Relaxed structures from a DFT study of SiClN(CH3)2 adsorbed on Si-terminated tetragonal WSi2(112)

They can include metastable forms and reference structures, such as a clean host or a free molecule. Learned potentials proposed many of the starting structures, and made any amorphous part.

A slab (C2ClH6NSi61W24), relaxed in rev-vdW-DF2 with the first 48 atoms held:
95
Lattice="12.8777 0 0 -3.2607 9.6582 0 0 0 25" pbc="T T F"
Si 3.079 3.092 6
Si 9.518 3.092 6
Si -0.154 6.311 6
Si 6.285 6.311 6
Si 3.051 9.531 6
Si 9.49 9.531 6
Si 5.51 2.3 6.67
Si 11.949 2.3 6.67
Si 2.276 5.519 6.67
Si 8.715 5.519 6.67
Si -0.957 8.739 6.67
Si 5.482 8.739 6.67
W 1.479 1.485 7.322
W 7.918 1.485 7.322
W 4.685 4.705 7.322
W 11.124 4.705 7.322
W 1.451 7.924 7.322
W 7.89 7.924 7.322
Si 3.887 0.671 7.973
Si 10.326 0.671 7.973
Si 0.654 3.89 7.973
Si 7.093 3.89 7.973
Si 3.86 7.109 7.973
Si 10.299 7.109 7.973
Si 3.085 3.098 8.643
Si 9.524 3.098 8.643
Si -0.148 6.317 8.643
Si 6.29 6.317 8.643
Si 3.057 9.537 8.643
Si 9.496 9.537 8.643
W 5.493 2.283 9.294
W 11.932 2.283 9.294
W 2.26 5.503 9.294
W 8.699 5.503 9.294
W -0.973 8.722 9.294
W 5.465 8.722 9.294
Si 1.462 1.468 9.946
Si 7.901 1.468 9.946
Si 4.668 4.688 9.946
Si 11.107 4.688 9.946
Si 1.435 7.907 9.946
Si 7.874 7.907 9.946
Si 3.893 0.676 10.616
Si 10.332 0.676 10.616
Si 0.66 3.896 10.616
Si 7.099 3.896 10.616
Si 3.866 7.115 10.616
Si 10.304 7.115 10.616
W 3.078 3.09 11.264
W 9.515 3.091 11.27
W -0.173 6.312 11.343
W 6.281 6.31 11.274
W 3.051 9.527 11.277
W 9.49 9.525 11.291
Si 5.511 2.301 11.88
Si 11.93 2.303 11.886
Si 2.273 5.52 11.898
Si 8.711 5.489 11.871
Si -0.939 8.71 11.89
Si 5.474 8.734 11.883
Si 1.455 1.492 12.644
Si 4.665 4.672 12.72
Si 7.85 7.919 12.728
Si 7.89 1.468 12.759
Si 11.108 4.697 12.763
Si 1.434 7.936 12.78
W 3.919 0.724 13.178
W 10.361 0.712 13.191
W 0.71 3.877 13.168
W 7.107 3.912 13.175
W 3.888 7.147 13.179
W 10.295 7.162 13.233
Si 3.067 3.045 13.88
Si 9.498 3.14 13.88
Si 6.199 6.323 13.892
Si 3.02 9.524 13.892
Si 9.415 9.536 13.894
Si 0.115 6.195 13.97
Si 8.512 5.749 14.34
Si 5.573 2.343 14.401
Si 11.911 2.46 14.406
Si 2.577 5.366 14.444
Si 5.43 8.911 14.405
Si -1.162 9.201 14.406
Si -1.566 6.775 15.428
H 1.009 8.136 16.161
N -1.095 8.411 16.209
H 9.745 8.837 16.659
C 0.24 8.495 16.856
Cl 10.999 5.53 17.085
C -2.14 8.964 17.113
H 0.455 9.543 17.117
H 1.307 0.379 17.279
H 0.243 7.875 17.765
H -2.115 8.428 18.073

A slab (C2ClH6NSi61W24), relaxed in rev-vdW-DF2 with the first 48 atoms held:
95
Lattice="12.8777 0 0 -3.2607 9.6582 0 0 0 25" pbc="T T F"
Si 3.079 3.092 6
Si 9.518 3.092 6
Si -0.154 6.311 6
Si 6.285 6.311 6
Si 3.051 9.531 6
Si 9.49 9.531 6
Si 5.51 2.3 6.67
Si 11.949 2.3 6.67
Si 2.276 5.519 6.67
Si 8.715 5.519 6.67
Si -0.957 8.739 6.67
Si 5.482 8.739 6.67
W 1.479 1.485 7.322
W 7.918 1.485 7.322
W 4.685 4.705 7.322
W 11.124 4.705 7.322
W 1.451 7.924 7.322
W 7.89 7.924 7.322
Si 3.887 0.671 7.973
Si 10.326 0.671 7.973
Si 0.654 3.89 7.973
Si 7.093 3.89 7.973
Si 3.86 7.109 7.973
Si 10.299 7.109 7.973
Si 3.085 3.098 8.643
Si 9.524 3.098 8.643
Si -0.148 6.317 8.643
Si 6.29 6.317 8.643
Si 3.057 9.537 8.643
Si 9.496 9.537 8.643
W 5.493 2.283 9.294
W 11.932 2.283 9.294
W 2.26 5.503 9.294
W 8.699 5.503 9.294
W -0.973 8.722 9.294
W 5.465 8.722 9.294
Si 1.462 1.468 9.946
Si 7.901 1.468 9.946
Si 4.668 4.688 9.946
Si 11.107 4.688 9.946
Si 1.435 7.907 9.946
Si 7.874 7.907 9.946
Si 3.893 0.676 10.616
Si 10.332 0.676 10.616
Si 0.66 3.896 10.616
Si 7.099 3.896 10.616
Si 3.866 7.115 10.616
Si 10.304 7.115 10.616
W 3.067 3.089 11.281
W 9.534 3.094 11.316
W -0.164 6.305 11.292
W 6.281 6.323 11.302
W 3.043 9.533 11.282
W 9.487 9.508 11.287
Si 5.499 2.295 11.876
Si 11.952 2.275 11.892
Si 2.261 5.524 11.889
Si 8.726 5.495 11.871
Si -0.974 8.739 11.911
Si 5.471 8.743 11.895
Si 11.162 4.654 12.561
Si 7.88 1.472 12.739
Si 4.64 4.661 12.704
Si 1.447 7.927 12.713
Si 7.845 7.959 12.673
Si 1.468 1.434 12.753
W 3.919 0.725 13.182
W 10.37 0.716 13.204
W 0.688 3.923 13.177
W 7.111 3.922 13.168
W 10.342 7.068 13.236
W 3.863 7.163 13.183
Si 3.064 3.065 13.905
Si 9.481 3.099 13.937
Si -0.087 6.288 13.881
Si 6.075 6.275 13.916
Si 9.518 9.433 13.914
Si 3.009 9.536 13.906
Si -0.589 2.109 14.386
Si 5.567 2.381 14.381
Si 2.488 5.441 14.421
Si 8.287 5.99 14.353
Si 5.375 9.012 14.418
Si -0.639 8.63 14.452
Si 10.537 5.144 15.017
N 8.898 5.616 16.084
H 8.083 3.666 16.267
H 9.621 7.599 16.351
Cl -1.15 4.819 16.75
C 8.247 4.558 16.885
C 9.084 6.829 16.923
H 8.1 7.223 17.223
H 7.271 4.914 17.252
H 8.892 4.307 17.741
H 9.669 6.567 17.816

A slab (C2ClH6NSi61W24), relaxed in rev-vdW-DF2 with the first 48 atoms held:
95
Lattice="12.8777 0 0 -3.2607 9.6582 0 0 0 25" pbc="T T F"
Si 3.079 3.092 6
Si 9.518 3.092 6
Si -0.154 6.311 6
Si 6.285 6.311 6
Si 3.051 9.531 6
Si 9.49 9.531 6
Si 5.51 2.3 6.67
Si 11.949 2.3 6.67
Si 2.276 5.519 6.67
Si 8.715 5.519 6.67
Si -0.957 8.739 6.67
Si 5.482 8.739 6.67
W 1.479 1.485 7.322
W 7.918 1.485 7.322
W 4.685 4.705 7.322
W 11.124 4.705 7.322
W 1.451 7.924 7.322
W 7.89 7.924 7.322
Si 3.887 0.671 7.973
Si 10.326 0.671 7.973
Si 0.654 3.89 7.973
Si 7.093 3.89 7.973
Si 3.86 7.109 7.973
Si 10.299 7.109 7.973
Si 3.085 3.098 8.643
Si 9.524 3.098 8.643
Si -0.148 6.317 8.643
Si 6.29 6.317 8.643
Si 3.057 9.537 8.643
Si 9.496 9.537 8.643
W 5.493 2.283 9.294
W 11.932 2.283 9.294
W 2.26 5.503 9.294
W 8.699 5.503 9.294
W -0.973 8.722 9.294
W 5.465 8.722 9.294
Si 1.462 1.468 9.946
Si 7.901 1.468 9.946
Si 4.668 4.688 9.946
Si 11.107 4.688 9.946
Si 1.435 7.907 9.946
Si 7.874 7.907 9.946
Si 3.893 0.676 10.616
Si 10.332 0.676 10.616
Si 0.66 3.896 10.616
Si 7.099 3.896 10.616
Si 3.866 7.115 10.616
Si 10.304 7.115 10.616
W -0.161 6.289 11.246
W 3.076 3.094 11.278
W 9.512 3.092 11.271
W 6.287 6.309 11.265
W 3.055 9.54 11.261
W 9.489 9.529 11.269
Si 5.5 2.288 11.879
Si 11.948 2.289 11.865
Si 2.237 5.533 11.949
Si 8.717 5.509 11.877
Si -0.925 8.704 11.877
Si 5.479 8.741 11.876
Si 4.699 4.699 12.632
Si 7.897 1.456 12.743
Si 7.865 7.905 12.742
Si 1.448 1.464 12.754
Si 11.107 4.717 12.753
Si 1.373 7.816 12.956
W 3.923 0.705 13.182
W 10.349 0.689 13.176
W 7.105 3.928 13.189
W 3.912 7.148 13.171
W 10.33 7.139 13.178
W 0.671 3.914 13.251
Si 3.07 3.045 13.872
Si 9.456 3.116 13.882
Si 6.243 6.3 13.879
Si 3.034 9.479 13.863
Si 9.46 9.537 13.879
Si -0.236 6.31 14.065
Si 11.792 2.461 14.334
Si 5.7 2.206 14.388
Si 8.617 5.744 14.377
Si 5.529 8.789 14.385
Si -1.036 8.924 14.37
Si 2.849 5.363 14.577
Si 0.996 4.543 15.643
H 11.032 4.702 16.144
N -0.116 5.932 16.123
H 1.427 7.356 16.431
C -1.399 5.52 16.729
H -2.097 6.372 16.727
C 0.504 7.014 16.918
H -0.196 7.863 16.988
Cl 1.159 3.351 17.366
H -1.235 5.174 17.762
H 0.734 6.653 17.934

A slab (C2ClH6NSi61W24), relaxed in rev-vdW-DF2 with the first 48 atoms held:
95
Lattice="12.8777 0 0 -3.2607 9.6582 0 0 0 25" pbc="T T F"
Si 3.079 3.092 6
Si 9.518 3.092 6
Si -0.154 6.311 6
Si 6.285 6.311 6
Si 3.051 9.531 6
Si 9.49 9.531 6
Si 5.51 2.3 6.67
Si 11.949 2.3 6.67
Si 2.276 5.519 6.67
Si 8.715 5.519 6.67
Si -0.957 8.739 6.67
Si 5.482 8.739 6.67
W 1.479 1.485 7.322
W 7.918 1.485 7.322
W 4.685 4.705 7.322
W 11.124 4.705 7.322
W 1.451 7.924 7.322
W 7.89 7.924 7.322
Si 3.887 0.671 7.973
Si 10.326 0.671 7.973
Si 0.654 3.89 7.973
Si 7.093 3.89 7.973
Si 3.86 7.109 7.973
Si 10.299 7.109 7.973
Si 3.085 3.098 8.643
Si 9.524 3.098 8.643
Si -0.148 6.317 8.643
Si 6.29 6.317 8.643
Si 3.057 9.537 8.643
Si 9.496 9.537 8.643
W 5.493 2.283 9.294
W 11.932 2.283 9.294
W 2.26 5.503 9.294
W 8.699 5.503 9.294
W -0.973 8.722 9.294
W 5.465 8.722 9.294
Si 1.462 1.468 9.946
Si 7.901 1.468 9.946
Si 4.668 4.688 9.946
Si 11.107 4.688 9.946
Si 1.435 7.907 9.946
Si 7.874 7.907 9.946
Si 3.893 0.676 10.616
Si 10.332 0.676 10.616
Si 0.66 3.896 10.616
Si 7.099 3.896 10.616
Si 3.866 7.115 10.616
Si 10.304 7.115 10.616
W 3.08 3.085 11.28
W 9.515 3.086 11.29
W -0.158 6.302 11.274
W 6.284 6.304 11.269
W 3.049 9.535 11.274
W 9.482 9.527 11.282
Si 5.509 2.301 11.915
Si 11.92 2.291 11.905
Si 2.277 5.514 11.883
Si 8.679 5.524 11.865
Si -0.963 8.732 11.876
Si 5.474 8.74 11.878
Si 11.185 4.668 12.642
Si 7.907 1.465 12.713
Si 7.898 7.887 12.736
Si 1.459 1.448 12.753
Si 4.669 4.651 12.766
Si 1.436 7.878 12.772
W 3.893 0.688 13.171
W 10.345 0.711 13.203
W 0.69 3.921 13.19
W 7.127 3.935 13.23
W 3.899 7.131 13.181
W 10.348 7.154 13.175
Si 3.085 3.037 13.898
Si 6.295 6.234 13.868
Si -0.135 6.26 13.892
Si 3.074 9.436 13.863
Si 9.485 9.466 13.902
Si 9.361 2.837 14.248
Si 9.247 5.208 14.221
Si -0.657 2.169 14.404
Si 2.514 5.412 14.396
Si 5.836 8.525 14.366
Si -0.741 8.644 14.372
Si 5.653 1.976 14.511
Si 6.967 3.426 15.66
H 7.915 0.698 16.197
N 8.587 2.712 16.233
C 8.507 1.361 16.838
H 9.412 4.613 16.767
H 9.521 0.945 16.941
C 9.39 3.577 17.134
H 10.423 3.195 17.169
Cl 6.251 4.561 17.265
H 8.033 1.424 17.831
H 8.957 3.576 18.146

A slab (C2ClH6NSi61W24), relaxed in rev-vdW-DF2 with the first 48 atoms held:
95
Lattice="12.8777 0 0 -3.2607 9.6582 0 0 0 25" pbc="T T F"
Si 3.079 3.092 6
Si 9.518 3.092 6
Si -0.154 6.311 6
Si 6.285 6.311 6
Si 3.051 9.531 6
Si 9.49 9.531 6
Si 5.51 2.3 6.67
Si 11.949 2.3 6.67
Si 2.276 5.519 6.67
Si 8.715 5.519 6.67
Si -0.957 8.739 6.67
Si 5.482 8.739 6.67
W 1.479 1.485 7.322
W 7.918 1.485 7.322
W 4.685 4.705 7.322
W 11.124 4.705 7.322
W 1.451 7.924 7.322
W 7.89 7.924 7.322
Si 3.887 0.671 7.973
Si 10.326 0.671 7.973
Si 0.654 3.89 7.973
Si 7.093 3.89 7.973
Si 3.86 7.109 7.973
Si 10.299 7.109 7.973
Si 3.085 3.098 8.643
Si 9.524 3.098 8.643
Si -0.148 6.317 8.643
Si 6.29 6.317 8.643
Si 3.057 9.537 8.643
Si 9.496 9.537 8.643
W 5.493 2.283 9.294
W 11.932 2.283 9.294
W 2.26 5.503 9.294
W 8.699 5.503 9.294
W -0.973 8.722 9.294
W 5.465 8.722 9.294
Si 1.462 1.468 9.946
Si 7.901 1.468 9.946
Si 4.668 4.688 9.946
Si 11.107 4.688 9.946
Si 1.435 7.907 9.946
Si 7.874 7.907 9.946
Si 3.893 0.676 10.616
Si 10.332 0.676 10.616
Si 0.66 3.896 10.616
Si 7.099 3.896 10.616
Si 3.866 7.115 10.616
Si 10.304 7.115 10.616
W 9.506 3.093 11.27
W -0.162 6.313 11.274
W 6.284 6.309 11.274
W 3.057 9.525 11.281
W 9.49 9.531 11.274
W 3.075 3.071 11.355
Si -0.941 8.723 11.838
Si 5.482 2.328 11.888
Si 11.939 2.297 11.887
Si 2.282 5.511 11.9
Si 8.713 5.521 11.867
Si 5.475 8.732 11.88
Si 1.445 1.501 12.723
Si 7.927 1.457 12.68
Si 11.076 4.693 12.744
Si 7.86 7.894 12.73
Si 1.408 7.901 12.754
Si 4.654 4.664 12.852
W 3.971 0.653 13.195
W 10.35 0.715 13.19
W 0.639 3.933 13.164
W 7.145 3.948 13.175
W 3.901 7.144 13.179
W 10.333 7.151 13.202
Si 9.401 9.546 13.847
Si 9.467 3.095 13.884
Si -0.202 6.313 13.892
Si 6.265 6.291 13.89
Si 3.056 9.447 13.907
Si 2.915 3.284 14.101
Si 5.916 2.131 14.334
Si -1.175 9.078 14.35
Si 11.81 2.581 14.414
Si 8.727 5.642 14.37
Si 2.146 5.786 14.429
Si 5.631 8.703 14.392
Si 3.436 1.445 15.465
N 2.3 0.031 16.177
H 0.565 1.226 16.433
H 0.745 8.425 16.36
C -0.157 8.687 16.935
C 1.106 0.427 16.959
H -0.762 7.779 17.084
H -2.823 9.22 17.09
Cl 4.405 2.005 17.255
H 1.425 0.794 17.948
H 0.14 9.105 17.906
